Relaxed crystal structures

TmRuGe (Pnma), relaxed in r2SCAN:
{"group": "Pnma", "cell": {"a": 6.935, "b": 4.362, "c": 7.156}, "sites": [["Tm", "4c", 0.0128, 0.25, 0.193], ["Ru", "4c", 0.3448, 0.25, 0.9378], ["Ge", "4c", 0.2042, 0.25, 0.6073]]}
